Relaxed structures: K5AgSe3

In K5AgSe3, every Ag atom was replaced by Li, Na or Cu. Each began in the structure of K5AgSe3, and the atoms and the lattice relaxed within its symmetry.

K5NaSe3 (P-62m), held on the lattice of K5AgSe3, relaxed in PBEsol (GPAW):
{"group": "P-62m", "cell": {"a": 8.795, "c": 4.767}, "sites": [["K", "2c", "1/3", "2/3", 0], ["K", "3g", 0, 0.2911, 0.5], ["Na", "1a", 0, 0, 0], ["Se", "3f", 0, 0.693, 0]]}
